Relaxed structures: P21/c La2SiO5(10-1) on I4/mmm Cs2HgO2(110)

2 cells of La2SiO5(10-1) on 3 of Cs2HgO2(110), with [1-11] along [3-3-1]; the film is strained by −2.8% and −4.5% in the plane and +3.1% along its normal. The learned potential PET-MAD placed the film on the substrate, for up to three pairs of terminations. DFT then relaxed up to 6 Å on each side of the interface, with the rest of the substrate held and the rest of the film rigid, and the same atoms of each slab alone.

The interface (36 Cs, 18 Hg, 48 La, 156 O and 24 Si atoms), relaxed in r2SCAN+rVV10:
282
Lattice="-9.244 -7.2896 0 9.244 -7.2896 0 0 0 50.4" pbc="T T F"
Cs -0.008 -12.13 6.927
Cs -3.086 -9.729 6.933
Cs 3.076 -9.729 6.933
Cs -3.089 -4.84 6.927
Cs 3.074 -4.84 6.927
Cs -0.005 -2.44 6.933
Hg -6.174 -7.284 7.038
Hg -0.011 -7.284 7.038
Hg 6.152 -7.284 7.038
O -6.171 -9.251 7.058
O -0.009 -9.251 7.058
O 6.154 -9.251 7.058
O -6.179 -5.316 7.055
O -0.016 -5.316 7.055
O 6.147 -5.316 7.055
O -0.015 -12.608 9.973
O -3.083 -9.252 9.982
O 3.08 -9.252 9.982
Hg -3.086 -7.286 9.989
Hg 3.076 -7.286 9.989
Hg 9.239 -7.286 9.989
O -3.096 -5.318 9.973
O 3.067 -5.318 9.973
O -0.001 -1.962 9.982
Cs -6.165 -9.694 10.075
Cs -0.002 -9.694 10.075
Cs 6.161 -9.694 10.075
Cs -6.168 -4.878 10.077
Cs -0.005 -4.878 10.077
Cs 6.158 -4.877 10.077
Cs 0 -12.182 13.154
Cs -3.081 -9.687 13.154
Cs 3.081 -9.687 13.154
O -6.163 -9.273 13.154
O 0 -9.273 13.154
O 6.163 -9.273 13.154
Hg -6.163 -7.29 13.154
Hg 0 -7.29 13.154
Hg 6.163 -7.29 13.154
O -6.163 -5.306 13.154
O 0 -5.306 13.154
O 6.163 -5.306 13.154
Cs -3.081 -4.893 13.154
Cs 3.081 -4.893 13.154
Cs 0 -2.397 13.154
O 0 -12.596 16.235
Cs -6.163 -9.687 16.235
Cs 0 -9.687 16.235
Cs 6.163 -9.686 16.235
O -3.081 -9.273 16.235
O 3.081 -9.273 16.235
Hg -3.081 -7.29 16.235
Hg 3.081 -7.29 16.235
O -3.081 -5.306 16.235
O 3.081 -5.306 16.235
Cs -6.163 -4.893 16.235
Cs 0 -4.893 16.235
Cs 6.163 -4.893 16.235
O 0 -1.983 16.235
Hg 0 0 16.235
Cs -0.054 -12.126 19.203
Cs -3.123 -9.65 19.234
O 6.094 -5.385 19.225
Cs 3.106 -9.531 19.313
Hg 6.169 -7.355 19.323
Cs -3.101 -5.008 19.305
Cs 3.093 -4.973 19.279
Cs 0.026 -2.375 19.334
O 6.24 -9.331 19.425
O -6.211 -9.179 19.358
O 0.038 -9.203 19.38
Hg -6.195 -7.203 19.39
Hg -0.009 -7.233 19.422
O -0.047 -5.258 19.421
O -6.179 -5.231 19.462
O -3.307 -7.91 21.443
O 3.474 -6.915 21.387
O -0.555 -12.629 21.978
Cs -0.717 -9.863 22.329
Cs 5.736 -5.394 22.34
Cs -5.693 -9.08 22.42
Hg -0.042 -14.441 22.469
Cs 0.788 -4.676 22.478
Cs 2.552 -11.987 22.552
Cs -2.829 -2.595 22.553
Hg -2.565 -6.6 22.678
Hg 2.757 -8.108 22.751
O 0.522 -1.666 23.071
O -1.697 -5.215 23.792
O 1.965 -9.4 24.062
O -7.556 -6.392 24.802
O 1.725 -6.276 24.838
O -4.348 -8.641 25.031
O 4.931 -8.633 24.988
O -1.736 -9.436 25.099
O -4.453 -4.803 25.204
O -1.802 -2.233 25.204
O 5.114 -4.785 25.305
O 0.252 -11.341 25.363
O 0.708 -3.777 25.384
La 0.375 -1.341 25.49
La 0.433 -8.373 25.617
Si 0.958 -12.694 25.89
Si -2.95 -8.719 25.889
Si 1.104 -5.237 25.945
Si 6.224 -8.82 25.996
La -2.168 -4.675 25.984
La 3.478 -10.362 26.093
La -5.362 -6.688 26.11
La 3.977 -6.687 26.082
La -1.995 -11.759 26.267
La 3.696 -3.124 26.31
O -2.634 -7.243 26.447
O -0.205 -13.576 26.639
O -6.831 -8.543 26.638
O 6.487 -7.382 26.665
O -0.118 -6.048 26.667
O 2.407 -8.392 26.755
O 2.167 -12.28 26.917
O 2.333 -4.989 26.992
O 5.758 -9.962 27.077
O -3.303 -9.786 27.122
O -0.047 -8.871 28.004
O -0.073 -1.705 28.006
O -3.424 -5.475 28.311
O 5.923 -5.39 28.384
O -5.699 -6.732 28.531
O 3.639 -6.7 28.498
O -1.133 -11.294 28.571
O 3.456 -10.361 28.595
O -1.218 -4.108 28.633
O 3.548 -3.028 28.655
La 7.917 -6.915 28.863
La -1.313 -6.766 28.88
La -7.127 -8.502 29.09
La 2.215 -8.472 29.13
Si -0.513 -9.935 29.162
Si -0.56 -2.752 29.172
Si -4.353 -6.325 29.338
Si 4.952 -6.288 29.338
La 2.129 -12.121 29.426
La 2.176 -4.841 29.461
La -3.611 -3.216 29.477
La -3.554 -10.447 29.566
O -3.629 -7.627 29.908
O 5.642 -7.606 29.912
O -8.467 -6.692 29.853
O 0.798 -6.656 29.869
O 0.779 -10.266 30.088
O -1.546 -9.089 30.081
O 0.751 -3.037 30.099
O -1.585 -1.858 30.064
O -4.838 -5.211 30.419
O 4.406 -5.211 30.419
O -1.564 -6.22 31.379
O 7.68 -6.22 31.379
O -4.808 -9.711 31.639
O 4.436 -9.711 31.639
O -7.069 -8.381 31.663
O 2.175 -8.381 31.663
O 2.047 -12.063 31.902
O -2.594 -11.057 31.901
O 2.047 -4.773 31.902
O -2.594 -3.767 31.901
La -2.737 -8.288 32.259
La 6.507 -8.288 32.259
La 0.729 -13.918 32.365
La 0.729 -6.629 32.365
Si -1.991 -12.405 32.507
Si -1.991 -5.115 32.507
Si -5.791 -8.805 32.563
Si 3.453 -8.805 32.563
La 0.694 -10.281 32.694
La 0.694 -2.991 32.694
La -5.054 -4.627 32.826
La 4.19 -4.627 32.826
O -0.591 -8.419 33.179
O -5.013 -7.554 33.178
O 4.231 -7.554 33.178
O -0.591 -1.129 33.179
O -0.659 -12.117 33.389
O -0.659 -4.828 33.389
O -3.028 -5.911 33.472
O 6.216 -5.911 33.472
O 2.9 -9.838 33.695
O 2.9 -2.549 33.695
O -2.854 -8.878 34.666
O 6.39 -8.878 34.666
O -6.172 -5.517 34.894
O 3.072 -5.517 34.894
O 0.705 -13.892 34.968
O 0.705 -6.602 34.968
O -4.192 -11.156 35.177
O 0.639 -10.305 35.185
O -4.192 -3.867 35.177
O 0.639 -3.015 35.185
La -4.146 -6.798 35.535
La 5.098 -6.798 35.535
La -0.645 -8.439 35.663
La -0.645 -1.149 35.663
Si -3.408 -9.912 35.797
Si 5.835 -9.912 35.797
Si -7.209 -6.315 35.855
Si 2.035 -6.315 35.855
La -0.684 -12.091 35.992
La -0.684 -4.802 35.992
La 2.781 -10.433 36.102
La 2.781 -3.144 36.102
O -6.604 -7.663 36.46
O 2.64 -7.663 36.46
O -2.004 -6.658 36.458
O 7.24 -6.658 36.458
O -2.131 -10.344 36.693
O -4.384 -9.005 36.727
O 4.86 -9.005 36.727
O -2.131 -3.054 36.693
O 1.606 -12.5 36.984
O 1.606 -5.211 36.984
O -4.364 -6.22 37.944
O 4.88 -6.22 37.944
O 1.635 -9.711 38.204
O -0.625 -8.381 38.228
O 1.635 -2.421 38.204
O -0.625 -1.091 38.228
O -0.751 -12.062 38.465
O 3.748 -11.106 38.472
O -0.751 -4.772 38.465
O 3.748 -3.817 38.472
La -5.578 -8.286 38.81
La 3.666 -8.286 38.81
La -2.084 -6.616 38.921
La 7.16 -6.616 38.921
Si 0.654 -8.797 39.121
Si -4.828 -5.135 39.07
Si 4.416 -5.135 39.07
Si 0.654 -1.507 39.121
La -2.094 -10.27 39.26
La -2.094 -2.98 39.26
La 1.396 -11.95 39.425
La 1.396 -4.66 39.425
O -3.428 -8.421 39.711
O 5.816 -8.421 39.711
O -7.884 -7.49 39.709
O 1.36 -7.49 39.709
O -3.504 -4.756 39.926
O 5.74 -4.756 39.926
O -5.823 -5.998 40.017
O 3.421 -5.998 40.017
O 0.149 -9.848 40.27
O 0.149 -2.558 40.27
O -5.798 -8.928 41.191
O 3.446 -8.928 41.191
O -2.185 -6.564 41.442
O 7.059 -6.564 41.442
O 0.207 -12.705 41.467
O 0.207 -5.416 41.467
O -2.197 -10.233 41.732
O -2.197 -2.944 41.732
O 2.389 -11.353 41.856
O 2.389 -4.063 41.856
La -3.576 -8.383 42.11
La 5.668 -8.383 42.11
La -7.066 -6.944 42.116
La 2.178 -6.943 42.116
Si -0.881 -13.531 42.373
Si 3.031 -9.987 42.405
Si -0.881 -6.242 42.373
Si 3.031 -2.697 42.405
La -3.633 -4.8 42.473
La 5.611 -4.8 42.473
La -0.083 -10.357 42.609
La -0.083 -3.067 42.609
O -0.242 -7.634 42.852
O -4.929 -6.642 42.902
O 4.315 -6.642 42.902
O -0.242 -0.344 42.852
O -4.817 -10.205 43.203
O 4.428 -10.205 43.203
O 1.914 -9.165 43.228
O 1.914 -1.875 43.228
O -1.399 -12.422 43.455
O -1.399 -5.132 43.455

The strained slab of P21/c La2SiO5(10-1) alone (48 La, 120 O and 24 Si atoms), relaxed in r2SCAN+rVV10:
192
Lattice="-9.244 -7.2896 0 9.244 -7.2896 0 0 0 32" pbc="T T F"
O -7.724 -6.303 6.714
O 1.518 -6.304 6.714
O -1.809 -9.535 6.976
O -4.33 -8.525 6.988
O 4.912 -8.526 6.986
O -1.809 -2.242 6.978
O 0.347 -11.09 7.299
O -4.21 -4.789 7.312
O 5.034 -4.789 7.311
O 0.346 -3.8 7.299
La 0.179 -8.344 7.57
La 0.18 -1.055 7.569
La -5.503 -6.633 7.716
La 3.741 -6.633 7.715
Si 0.982 -12.481 7.789
Si -2.935 -8.72 7.802
Si 6.307 -8.718 7.801
Si 0.982 -5.191 7.79
La -2.063 -11.762 8.08
La 3.681 -10.335 8.088
La -2.062 -4.47 8.082
La 3.682 -3.045 8.088
O -2.321 -7.336 8.343
O 6.916 -7.331 8.343
O -6.944 -8.487 8.446
O 2.3 -8.486 8.446
O -0.118 -13.315 8.678
O 2.274 -12.154 8.738
O -0.117 -6.023 8.682
O 2.275 -4.863 8.737
O -3.334 -9.785 9.018
O 5.909 -9.783 9.017
O -0.059 -8.855 9.901
O -0.06 -1.565 9.9
O -5.632 -6.654 10.231
O 3.612 -6.653 10.231
O -3.301 -5.412 10.231
O 5.943 -5.411 10.232
O -1.187 -11.268 10.475
O 3.524 -10.287 10.469
O -1.189 -3.976 10.475
O 3.524 -2.997 10.469
La -1.315 -6.791 10.761
La 7.929 -6.79 10.761
La -7.042 -8.43 10.931
La 2.203 -8.43 10.931
Si -0.526 -9.93 11.052
Si -4.331 -6.289 11.132
Si 4.913 -6.289 11.132
Si -0.526 -2.639 11.052
La 2.161 -12.09 11.254
La 2.161 -4.801 11.253
La -3.567 -10.451 11.393
La -3.567 -3.161 11.392
O -3.671 -7.625 11.715
O 5.573 -7.625 11.714
O -8.417 -6.639 11.717
O 0.828 -6.639 11.717
O 0.801 -10.255 11.928
O 0.8 -2.965 11.927
O -1.542 -9.072 11.98
O -1.542 -1.781 11.981
O -4.846 -5.206 12.249
O 4.398 -5.206 12.249
O -1.571 -6.215 13.208
O 7.673 -6.215 13.208
O -4.816 -9.706 13.469
O 4.428 -9.706 13.469
O -7.077 -8.376 13.492
O 2.167 -8.376 13.492
O 2.039 -12.058 13.732
O -2.602 -11.052 13.73
O 2.039 -4.768 13.732
O -2.602 -3.762 13.73
La -2.745 -8.283 14.089
La 6.499 -8.283 14.089
La 0.721 -13.914 14.195
La 0.721 -6.624 14.195
Si -1.999 -12.4 14.337
Si -1.999 -5.11 14.337
Si -5.799 -8.8 14.392
Si 3.445 -8.8 14.392
La 0.686 -10.276 14.524
La 0.686 -2.986 14.524
La -5.062 -4.622 14.656
La 4.182 -4.622 14.656
O -0.599 -8.414 15.009
O -5.021 -7.549 15.007
O 4.223 -7.549 15.007
O -0.599 -1.124 15.009
O -0.667 -12.113 15.219
O -0.667 -4.823 15.219
O -3.035 -5.906 15.301
O 6.209 -5.906 15.301
O 2.892 -9.833 15.525
O 2.892 -2.544 15.525
O -2.861 -8.873 16.495
O 6.383 -8.873 16.495
O -6.18 -5.512 16.724
O 3.064 -5.512 16.724
O 0.697 -13.887 16.798
O 0.697 -6.597 16.798
O -4.2 -11.151 17.007
O 0.631 -10.3 17.015
O -4.2 -3.862 17.007
O 0.631 -3.011 17.015
La -4.154 -6.794 17.365
La 5.09 -6.794 17.365
La -0.653 -8.434 17.493
La -0.653 -1.145 17.493
Si -3.416 -9.907 17.627
Si 5.828 -9.907 17.627
Si -7.217 -6.31 17.685
Si 2.027 -6.31 17.685
La -0.692 -12.086 17.822
La -0.692 -4.797 17.822
La 2.774 -10.428 17.932
La 2.774 -3.139 17.932
O -6.612 -7.658 18.29
O 2.633 -7.658 18.29
O -2.012 -6.653 18.288
O 7.232 -6.653 18.288
O -2.139 -10.339 18.522
O -2.139 -3.05 18.522
O -4.392 -9 18.557
O 4.853 -9 18.557
O 1.598 -12.495 18.814
O 1.598 -5.206 18.814
O -4.372 -6.215 19.773
O 4.872 -6.215 19.773
O 1.628 -9.706 20.034
O 1.628 -2.416 20.034
O -0.633 -8.376 20.057
O -0.633 -1.087 20.057
O -0.759 -12.057 20.295
O 3.74 -11.101 20.301
O -0.759 -4.767 20.295
O 3.74 -3.812 20.301
La -5.586 -8.281 20.64
La 3.658 -8.281 20.64
La -2.091 -6.611 20.751
La 7.153 -6.611 20.751
Si -4.836 -5.13 20.899
Si 4.408 -5.13 20.899
Si 0.646 -8.792 20.951
Si 0.646 -1.502 20.951
La -2.102 -10.265 21.09
La -2.102 -2.975 21.09
La 1.388 -11.945 21.255
La 1.388 -4.655 21.255
O -3.436 -8.416 21.541
O 5.808 -8.416 21.541
O -7.892 -7.486 21.538
O 1.352 -7.486 21.538
O -5.83 -5.994 21.846
O 3.414 -5.994 21.846
O -3.511 -4.751 21.756
O 5.733 -4.751 21.756
O 0.141 -9.843 22.099
O 0.141 -2.554 22.099
O -5.806 -8.923 23.02
O 3.438 -8.923 23.02
O 0.199 -12.7 23.296
O -2.193 -6.559 23.272
O 7.051 -6.559 23.272
O 0.199 -5.411 23.296
O -2.205 -10.229 23.562
O -2.205 -2.939 23.562
O 2.381 -11.348 23.685
O 2.381 -4.058 23.685
La -3.584 -8.379 23.94
La 5.66 -8.379 23.94
La -7.074 -6.939 23.946
La 2.17 -6.939 23.946
Si -0.888 -13.527 24.203
Si 3.024 -9.982 24.235
Si -0.888 -6.237 24.203
Si 3.024 -2.692 24.235
La -3.641 -4.795 24.303
La 5.603 -4.795 24.303
La -0.091 -10.352 24.439
La -0.091 -3.062 24.439
O -0.25 -7.629 24.682
O -4.937 -6.637 24.732
O 4.307 -6.637 24.732
O -0.25 -0.339 24.682
O -4.824 -10.2 25.033
O 4.42 -10.2 25.033
O 1.906 -9.16 25.058
O 1.906 -1.87 25.058
O -1.406 -12.417 25.284
O -1.406 -5.127 25.284
